Relaxed structures from a DFT study of gaseous SbH2(NHMe); name: dihydrido(methylamido)antimony

They can include metastable forms and fragments. An ion may have rearranged or come apart. Learned potentials proposed many of the starting structures.

The neutral form of SbH2(NHMe) (1 C, 6 H, 1 N and 1 Sb atoms, singlet), relaxed in ωB97X-D3(BJ):
9
pbc="F F F"
Sb -0.012 -1.913 0.26
H -1.117 -1.423 1.461
H 1.297 -1.346 1.216
C -0.045 1.048 -0.217
N -0.286 -0.247 -0.842
H -0.295 1.856 -0.913
H 0.991 1.193 0.123
H -0.695 1.151 0.656
H 0.163 -0.318 -1.744

The cation of SbH2(NHMe) (1 C, 6 H, 1 N and 1 Sb atoms, charge +1, doublet), relaxed in ωB97X-D3(BJ):
9
pbc="F F F"
Sb -0.623 -1.798 0.512
H -0.462 -0.98 1.985
H 0.878 -2.577 0.579
C -0.156 1.199 -0.341
N 0.23 -0.177 -0.489
H -0.638 1.551 -1.263
H 0.751 1.804 -0.207
H -0.82 1.33 0.511
H 0.84 -0.353 -1.287

The anion of SbH2(NHMe) (1 C, 6 H, 1 N and 1 Sb atoms, charge -1, doublet), relaxed in ωB97X-D3(BJ):
9
pbc="F F F"
Sb 0.637 -1.819 0.505
H 0.306 -0.723 1.793
H 2.351 -1.742 1.079
C -0.53 1.019 -0.367
N -0.746 -0.397 -0.588
H -1.312 1.642 -0.835
H 0.445 1.402 -0.725
H -0.564 1.221 0.71
H -0.588 -0.602 -1.572

The neutral form of SbH(NHMe) (1 C, 5 H, 1 N and 1 Sb atoms, doublet), relaxed in ωB97X-D3(BJ):
8
pbc="F F F"
Sb -1.364 -0.015 1.54
H -0.395 -0.144 2.939
C 0.128 0.057 -1.09
N 0.224 -0.206 0.333
H 0.842 -0.555 -1.65
H 0.3 1.11 -1.351
H -0.872 -0.21 -1.443
H 1.138 -0.037 0.723

The cation of SbH(NHMe) (1 C, 5 H, 1 N and 1 Sb atoms, charge +1, singlet), relaxed in ωB97X-D3(BJ):
8
pbc="F F F"
Sb 1.852 -1.032 0.537
H 0.548 -2.055 0.915
C -0.779 0.379 -0.203
N 0.685 0.343 -0.112
H -1.076 0.515 -1.245
H -1.195 -0.553 0.174
H -1.162 1.214 0.388
H 1.126 1.19 -0.456

The anion of SbH(NHMe) (1 C, 5 H, 1 N and 1 Sb atoms, charge -1, singlet), relaxed in ωB97X-D3(BJ):
8
pbc="F F F"
Sb 1.606 -1.413 0.347
H 0.926 -1.118 1.925
C -0.769 0.3 -0.404
N 0.672 0.234 -0.552
H -1.191 1.163 -0.948
H -1.211 -0.609 -0.825
H -1.118 0.362 0.643
H 1.086 1.081 -0.186
